Relaxed structures from a DFT study of the reaction SiH2* → SiH* + H* (further dissociation; following SiH4 → SiH3* + H* and then SiH3* → SiH2* + H*; the grafted Si is bonded to three Ru of the surface) on bare Ru(0001)

They can include metastable forms and reference structures, such as a clean host or a free molecule. Learned potentials proposed many of the starting structures, and made any amorphous part.

A slab (H4Ru64Si), relaxed in r2SCAN+rVV10 with the first 32 atoms held:
69
Lattice="10.788 0 0 -5.394 9.3427 0 0 0 22.5" pbc="T T F"
Ru 0 1.557 6
Ru 2.697 1.557 6
Ru 5.394 1.557 6
Ru 8.091 1.557 6
Ru -1.348 3.893 6
Ru 1.349 3.893 6
Ru 4.046 3.893 6
Ru 6.743 3.893 6
Ru -2.697 6.229 6
Ru 0 6.229 6
Ru 2.697 6.229 6
Ru 5.394 6.229 6
Ru -4.045 8.564 6
Ru -1.348 8.564 6
Ru 1.349 8.564 6
Ru 4.046 8.564 6
Ru 1.349 0.779 8.126
Ru 4.045 0.779 8.126
Ru 6.743 0.779 8.126
Ru 9.44 0.779 8.126
Ru 0 3.114 8.126
Ru 2.697 3.114 8.126
Ru 5.394 3.114 8.126
Ru 8.091 3.114 8.126
Ru -1.348 5.45 8.126
Ru 1.349 5.45 8.126
Ru 4.046 5.45 8.126
Ru 6.743 5.45 8.126
Ru -2.697 7.786 8.126
Ru 0 7.786 8.126
Ru 2.697 7.786 8.126
Ru 5.394 7.786 8.126
Ru 2.693 1.557 10.233
Ru 5.391 1.555 10.243
Ru 8.091 1.56 10.243
Ru 1.344 3.891 10.25
Ru 4.039 3.896 10.244
Ru 6.742 3.895 10.235
Ru -0.007 6.227 10.243
Ru 5.395 6.231 10.243
Ru -0.002 1.551 10.252
Ru -1.347 3.898 10.254
Ru -2.694 6.233 10.254
Ru 2.693 6.236 10.253
Ru -4.053 8.569 10.252
Ru -1.355 8.566 10.251
Ru 1.35 8.561 10.253
Ru 4.048 8.568 10.258
Ru 1.356 0.788 12.287
Ru 4.024 0.795 12.31
Ru 6.755 0.804 12.31
Ru 9.428 0.767 12.293
Ru 0.008 3.073 12.316
Ru 2.695 3.093 12.311
Ru 5.408 3.127 12.285
Ru 8.059 3.092 12.319
Ru 6.704 5.438 12.318
Ru 4.07 5.457 12.31
Ru -2.731 7.819 12.318
Ru 2.727 7.808 12.302
Ru 5.376 7.786 12.293
Ru -1.41 5.419 12.444
Ru 1.429 5.406 12.37
Ru -0.002 7.884 12.369
H 5.395 0.035 13.421
H -1.397 3.837 13.395
H 2.725 4.659 13.422
H -2.775 6.221 13.395
Si 0.088 6.285 14.054

A slab (H4Ru64Si), relaxed in r2SCAN+rVV10 with the first 32 atoms held:
69
Lattice="10.788 0 0 -5.394 9.3427 0 0 0 22.5" pbc="T T F"
Ru 0 1.557 6
Ru 2.697 1.557 6
Ru 5.394 1.557 6
Ru 8.091 1.557 6
Ru -1.348 3.893 6
Ru 1.349 3.893 6
Ru 4.046 3.893 6
Ru 6.743 3.893 6
Ru -2.697 6.229 6
Ru 0 6.229 6
Ru 2.697 6.229 6
Ru 5.394 6.229 6
Ru -4.045 8.564 6
Ru -1.348 8.564 6
Ru 1.349 8.564 6
Ru 4.046 8.564 6
Ru 1.349 0.779 8.126
Ru 4.045 0.779 8.126
Ru 6.743 0.779 8.126
Ru 9.44 0.779 8.126
Ru 0 3.114 8.126
Ru 2.697 3.114 8.126
Ru 5.394 3.114 8.126
Ru 8.091 3.114 8.126
Ru -1.348 5.45 8.126
Ru 1.349 5.45 8.126
Ru 4.046 5.45 8.126
Ru 6.743 5.45 8.126
Ru -2.697 7.786 8.126
Ru 0 7.786 8.126
Ru 2.697 7.786 8.126
Ru 5.394 7.786 8.126
Ru 2.69 1.563 10.25
Ru 5.393 1.55 10.243
Ru 8.089 1.556 10.234
Ru -1.353 3.894 10.25
Ru 4.038 3.899 10.243
Ru 6.742 3.895 10.243
Ru 0.002 6.226 10.243
Ru 5.397 6.236 10.226
Ru -0.004 1.546 10.251
Ru 1.338 3.893 10.261
Ru -2.698 6.235 10.256
Ru 2.688 6.224 10.26
Ru -4.052 8.569 10.258
Ru -1.355 8.561 10.254
Ru 1.349 8.561 10.25
Ru 4.049 8.564 10.253
Ru 1.353 0.765 12.296
Ru 4.029 0.797 12.312
Ru 6.752 0.798 12.311
Ru 9.428 0.782 12.289
Ru -0.064 3.044 12.319
Ru 2.734 3.087 12.343
Ru 5.376 3.111 12.285
Ru 8.082 3.095 12.313
Ru 6.714 5.448 12.309
Ru 4.078 5.465 12.314
Ru -2.732 7.806 12.302
Ru 2.722 7.798 12.296
Ru 5.39 7.781 12.291
Ru -1.435 5.412 12.376
Ru 1.418 5.415 12.443
Ru 0.001 7.881 12.374
H 1.256 3.705 13.329
H 5.389 0.029 13.426
H 8.054 4.658 13.423
H 2.827 4.904 13.48
Si -0.057 6.281 14.048

A slab (H4Ru64Si), relaxed in r2SCAN+rVV10 with the first 32 atoms held:
69
Lattice="10.788 0 0 -5.394 9.3427 0 0 0 22.5" pbc="T T F"
Ru 0 1.557 6
Ru 2.697 1.557 6
Ru 5.394 1.557 6
Ru 8.091 1.557 6
Ru -1.348 3.893 6
Ru 1.348 3.893 6
Ru 4.045 3.893 6
Ru 6.743 3.893 6
Ru -2.697 6.228 6
Ru 0 6.228 6
Ru 2.697 6.228 6
Ru 5.394 6.228 6
Ru -4.045 8.564 6
Ru -1.348 8.564 6
Ru 1.348 8.564 6
Ru 4.045 8.564 6
Ru 1.348 0.779 8.126
Ru 4.045 0.779 8.126
Ru 6.743 0.779 8.126
Ru 9.44 0.779 8.126
Ru 0 3.114 8.126
Ru 2.697 3.114 8.126
Ru 5.394 3.114 8.126
Ru 8.091 3.114 8.126
Ru -1.348 5.45 8.126
Ru 1.348 5.45 8.126
Ru 4.045 5.45 8.126
Ru 6.743 5.45 8.126
Ru -2.697 7.786 8.126
Ru 0 7.786 8.126
Ru 2.697 7.786 8.126
Ru 5.394 7.786 8.126
Ru 2.691 1.557 10.236
Ru 5.393 1.556 10.246
Ru 8.091 1.561 10.244
Ru 1.346 3.893 10.25
Ru 6.742 3.899 10.243
Ru -0.003 6.231 10.24
Ru 5.391 6.235 10.236
Ru 4.05 8.562 10.246
Ru -0.003 1.554 10.264
Ru -1.347 3.896 10.262
Ru 4.038 3.897 10.25
Ru -2.699 6.234 10.252
Ru 2.693 6.234 10.257
Ru -4.056 8.57 10.256
Ru -1.354 8.563 10.254
Ru 1.347 8.564 10.254
Ru 1.362 0.782 12.295
Ru 4.029 0.799 12.311
Ru 6.742 0.795 12.314
Ru 9.43 0.765 12.312
Ru 0.013 3.08 12.32
Ru 2.7 3.093 12.317
Ru 5.393 3.113 12.291
Ru 8.064 3.105 12.342
Ru 4.062 5.457 12.315
Ru 6.72 5.457 12.311
Ru -2.733 7.807 12.299
Ru 2.725 7.809 12.297
Ru 5.392 7.78 12.292
Ru -1.431 5.426 12.374
Ru 1.421 5.407 12.374
Ru -0.003 7.878 12.376
H 5.389 0.03 13.429
H 9.428 2.29 13.386
H 2.729 4.654 13.423
H 8.043 4.669 13.426
Si -0.002 6.233 14.028
